Relaxed point defects in WLi6N4 (P42/nmc)

Each is one defect in a periodic cell, named by the atoms that it adds and removes. Nearby atoms may have rearranged, and its site needn't be the most stable one. Unless it was free, the lattice is the bulk crystal's, which may come from another functional.

One N vacancy (Li72N47W12, net moment 1 μB), relaxed in r2SCAN:
131
Lattice="-6.6458 6.6458 4.8892 -6.6458 -6.6458 4.8892 6.6458 -19.9374 9.7783" pbc="T T T"
Li 0.003 -3.357 2.054
W -3.319 -3.31 2.446
Li -1.399 -1.402 2.418
Li -3.326 -0.01 2.844
N -1.716 -3.314 3.427
N 1.611 -6.633 3.92
N -5.037 0.01 3.911
Li -4.661 -4.695 4.838
Li 1.907 -8.544 4.89
W 0.006 -6.635 4.896
Li -1.898 -4.735 4.894
Li -4.728 -1.892 4.899
Li -1.906 -1.897 4.889
Li -4.734 1.906 4.892
Li -3.342 -6.639 5.307
Li -3.316 0.012 5.287
N -6.643 4.913 5.802
N 0.003 -8.242 5.869
N -6.645 -1.579 5.876
N -6.644 1.6 5.87
N 3.312 -11.56 6.351
N -3.307 -8.362 6.368
N -3.322 -4.91 6.361
N -3.322 -1.702 6.364
Li 0.003 -9.959 6.952
Li -6.645 -3.194 7.011
Li -1.409 -11.867 7.342
Li 1.413 -11.866 7.339
W -3.319 -9.964 7.344
Li -5.241 -8.053 7.309
Li -1.411 -8.054 7.338
Li -8.084 -5.267 7.309
Li -5.204 -5.266 7.312
Li -1.423 -5.217 7.34
W -9.952 -3.309 7.33
W -3.333 -3.308 7.337
Li -8.074 -1.372 7.327
Li -5.215 -1.372 7.33
Li -8.064 1.423 7.335
Li -5.223 1.42 7.337
Li 3.317 -13.279 7.73
Li -3.318 -6.657 7.737
Li -9.964 0.026 7.749
N 4.922 -16.574 8.298
N -4.927 -9.963 8.314
N -1.716 -9.964 8.322
N -8.339 -3.32 8.298
N -4.949 -3.32 8.3
N -1.602 -13.28 8.813
N 1.601 -13.278 8.811
N -8.252 -6.639 8.805
N -5.045 -6.641 8.803
N -1.611 -6.634 8.805
N -8.238 0.013 8.804
N -11.629 0.051 8.897
Li -0.005 -16.602 9.392
Li -6.646 -9.957 9.39
Li 0 -9.955 9.389
Li -6.645 -3.328 9.408
Li 4.662 -17.985 9.72
Li 1.899 -18.025 9.778
Li -1.906 -15.184 9.798
Li 1.901 -15.187 9.796
W 0 -13.28 9.792
Li -4.736 -11.372 9.783
Li -1.905 -11.375 9.793
Li -4.743 -8.541 9.774
Li -1.912 -8.542 9.781
W -6.648 -6.637 9.784
Li -8.552 -4.73 9.775
Li -4.743 -4.734 9.773
Li -11.331 -1.956 9.789
Li -8.54 -1.893 9.778
Li -3.322 -13.279 10.183
Li -3.329 -6.634 10.173
N -0.001 -18.32 10.758
N 0.001 -14.882 10.77
N -6.647 -11.677 10.762
N -0.001 -11.679 10.773
N -6.65 -8.239 10.761
N -6.647 -5.033 10.76
N 3.33 -18.2 11.239
N -3.335 -8.348 11.241
N -3.325 -14.994 11.254
N -3.326 -11.558 11.252
N -9.965 -4.919 11.251
Li 0 -16.602 11.832
Li -6.649 -9.957 11.836
Li -1.425 -21.337 12.219
Li 1.417 -21.343 12.22
Li -1.422 -18.509 12.223
Li 1.427 -18.507 12.223
W -3.329 -16.604 12.221
Li -5.231 -14.694 12.225
Li -5.234 -11.862 12.227
W -3.332 -9.949 12.22
Li -8.066 -8.052 12.233
Li -5.238 -8.045 12.23
Li -1.398 -14.685 12.275
Li 1.402 -14.686 12.278
Li -1.41 -11.858 12.253
Li -3.335 -13.273 12.634
Li -9.958 -6.627 12.627
N 1.718 -23.226 13.193
N -4.93 -16.603 13.205
N -1.728 -16.623 13.195
N 1.743 -16.622 13.2
N -8.379 -9.953 13.209
N -4.932 -9.952 13.205
N -1.61 -19.925 13.69
N -5.055 -13.278 13.69
N -1.657 -13.241 13.78
Li -0.002 -23.123 14.197
Li 0.004 -16.618 14.257
W 0.001 -13.445 14.628
Li -1.923 -21.824 14.675
W 0 -19.925 14.66
Li -4.741 -18.015 14.679
Li -1.909 -18.03 14.667
Li -4.744 -15.178 14.667
Li -1.954 -15.249 14.672
W -6.653 -13.278 14.67
Li -8.561 -11.372 14.671
Li -3.335 -19.922 15.069
Li -3.296 -13.282 15.079
N -6.65 -14.884 15.644
N -3.324 -21.632 16.146
N -3.323 -18.206 16.141
N -3.326 -15.001 16.137
Li -6.65 -16.6 16.702
Li -5.244 -18.505 17.146
